Relaxed surfaces of RhCoSe3 (R-3)

Miller indices refer to the conventional cell with roughly a = 6.2 Å, c = 16.1 Å. A slab's termination, or an adsorbate's site, needn't be the most stable one. Unless it was free, the lattice is the bulk crystal's, which may come from another functional.

A (0001) slab (6 Co, 6 Rh and 18 Se atoms), relaxed in r2SCAN+rVV10:
30
Lattice="6.1271 0 0 -3.0636 5.3063 0 0 0 30.0797" pbc="T T F"
Se 4.149 0.101 8.243
Se 1.076 1.663 8.243
Se 3.965 3.543 8.243
Rh 0 3.538 9.406
Co 0 0 9.479
Rh 3.064 1.769 9.694
Se -0.96 1.835 11.014
Se 1.954 3.557 11.014
Se -0.994 5.22 11.014
Co 0 0 12.181
Co 0 3.538 12.498
Se 0.89 1.655 13.635
Se -2.076 3.708 13.635
Se 1.186 5.25 13.635
Rh 3.064 1.769 14.741
Rh 0 0 15.338
Se 2.173 0.114 16.445
Se 4.942 1.825 16.445
Se 2.076 3.367 16.445
Co 0 3.538 17.582
Co 3.064 1.769 17.898
Se 0.994 1.855 19.065
Se -1.954 3.518 19.065
Se 0.96 5.24 19.065
Rh 0 0 20.386
Co 3.064 1.769 20.6
Rh 0 3.538 20.674
Se 1.987 0.106 21.836
Se 5.042 1.668 21.836
Se 2.162 3.532 21.836
